Relaxed structures: Fm-3m Al(100) on P213 FeSi(100)

5 cells of Al(100) on 2 of FeSi(100), with [031] along [011]; the film is strained by −1.1% and −1.1% in the plane and +1.4% along its normal. The learned potential PET-MAD placed the film on the substrate, for up to three pairs of terminations. DFT then relaxed up to 6 Å on each side of the interface, with the rest of the substrate held and the rest of the film rigid, and the same atoms of each slab alone.

The interface (Al30Fe44Si44), relaxed in r2SCAN+rVV10:
118
Lattice="4.3987 4.3987 0 -4.3987 4.3987 0 0 0 48" pbc="T T F"
Si -0.514 1.784 6.582
Fe 1.69 2.608 6.616
Si -0.514 6.183 6.582
Fe 1.69 7.007 6.616
Si -2.601 4.802 7.248
Si 1.798 4.802 7.248
Fe -0.46 3.939 7.459
Fe 3.939 3.939 7.459
Fe 0.48 1.694 8.69
Si -1.795 2.604 8.726
Si 2.604 2.604 8.726
Fe 0.48 6.093 8.69
Si 0.401 3.992 9.553
Fe -1.707 4.891 9.645
Fe 2.691 4.891 9.645
Si 0.401 8.391 9.553
Fe 1.706 2.692 10.843
Fe 1.706 7.09 10.843
Si -0.408 1.797 10.94
Si -0.408 6.195 10.94
Si -2.601 4.8 11.736
Si 1.798 4.8 11.736
Fe -0.497 3.902 11.831
Fe 3.902 3.902 11.831
Fe 0.497 1.703 13.037
Fe 0.497 6.101 13.037
Si -1.798 2.601 13.132
Si 2.601 2.601 13.132
Si -3.997 3.997 13.935
Si 0.401 3.997 13.935
Fe -1.703 4.895 14.03
Fe 2.696 4.895 14.03
Fe -2.696 2.696 15.237
Fe 1.703 2.696 15.237
Si -0.401 1.798 15.332
Si -0.401 6.197 15.332
Si -2.601 4.8 16.134
Si 1.798 4.8 16.134
Fe -0.497 3.902 16.23
Fe 3.902 3.902 16.23
Fe 0.497 1.703 17.436
Fe 0.497 6.101 17.436
Si -1.798 2.601 17.531
Si 2.601 2.601 17.531
Si -3.997 3.997 18.334
Si 0.401 3.997 18.334
Fe -1.703 4.895 18.429
Fe 2.696 4.895 18.429
Fe -2.696 2.696 19.635
Fe 1.703 2.696 19.635
Si -0.401 1.798 19.73
Si -0.401 6.197 19.73
Si -2.601 4.8 20.533
Si 1.798 4.8 20.533
Fe -0.497 3.902 20.628
Fe 3.902 3.902 20.628
Fe 0.497 1.703 21.835
Fe 0.497 6.101 21.835
Si -1.798 2.601 21.93
Si 2.601 2.601 21.93
Si -3.997 3.997 22.733
Si 0.401 3.997 22.733
Fe -1.703 4.895 22.828
Fe 2.696 4.895 22.828
Fe -2.696 2.696 24.034
Fe 1.703 2.696 24.034
Si -0.401 1.798 24.129
Si -0.401 6.197 24.129
Si -2.601 4.801 24.93
Si 1.795 4.798 24.93
Fe -0.493 3.9 25.02
Fe 3.901 3.902 25.025
Fe 0.491 1.707 26.233
Fe 0.493 6.098 26.223
Si -1.806 2.602 26.306
Si 2.6 2.609 26.333
Si 0.403 3.984 27.142
Si 0.394 8.39 27.135
Fe -1.699 4.905 27.177
Fe 2.686 4.882 27.21
Fe 1.688 7.056 28.405
Si -0.463 1.817 28.481
Fe 1.721 2.648 28.465
Si -0.389 6.185 28.561
Si -2.668 4.843 29.193
Si 1.643 4.845 29.277
Fe -0.566 3.909 29.416
Fe 3.918 4 29.543
Al 0.438 1.921 30.791
Al -2.74 3.019 30.902
Al -1.303 6.601 30.968
Al 2.786 4.887 31.534
Al 0.043 4.373 31.571
Al -0.83 2.414 33.328
Al 1.796 3.249 33.355
Al -1.76 5.055 33.357
Al 0.939 6.023 33.382
Al 0.089 8.556 33.419
Al 0.888 1.546 35.372
Al -2.563 3.303 35.419
Al 0.05 4.203 35.382
Al 2.677 5.042 35.377
Al -0.839 6.818 35.389
Al -0.835 2.424 37.425
Al 1.804 3.304 37.425
Al -1.715 5.063 37.425
Al 0.925 5.943 37.425
Al 0.045 8.582 37.425
Al 0.925 1.543 39.457
Al -2.594 3.302 39.457
Al 0.045 4.182 39.457
Al 2.684 5.061 39.457
Al -0.835 6.821 39.457
Al -0.837 2.423 41.504
Al 1.803 3.303 41.504
Al -1.716 5.062 41.504
Al 0.923 5.942 41.504
Al 0.043 8.581 41.504

The strained slab of Fm-3m Al(100) alone (Al30), relaxed in r2SCAN+rVV10:
30
Lattice="4.3987 4.3987 0 -4.3987 4.3987 0 0 0 24" pbc="T T F"
Al 0.915 1.538 7.056
Al -2.604 3.298 7.056
Al 0.035 4.177 7.056
Al 2.674 5.057 7.056
Al -0.845 6.817 7.056
Al -0.845 2.418 9.059
Al 1.795 3.298 9.059
Al -1.724 5.057 9.059
Al 0.915 5.937 9.059
Al 0.035 8.576 9.059
Al 0.915 1.538 11.039
Al -2.604 3.298 11.039
Al 0.035 4.178 11.039
Al 2.675 5.057 11.039
Al -0.844 6.817 11.039
Al -0.844 2.418 13.016
Al 1.795 3.298 13.016
Al -1.724 5.057 13.016
Al 0.915 5.937 13.016
Al 0.036 8.576 13.016
Al 0.916 1.537 15.049
Al -2.603 3.296 15.049
Al 0.036 4.176 15.049
Al 2.675 5.056 15.049
Al -0.844 6.815 15.049
Al -0.846 2.417 17.095
Al 1.794 3.297 17.095
Al -1.725 5.057 17.095
Al 0.914 5.936 17.095
Al 0.034 8.576 17.095
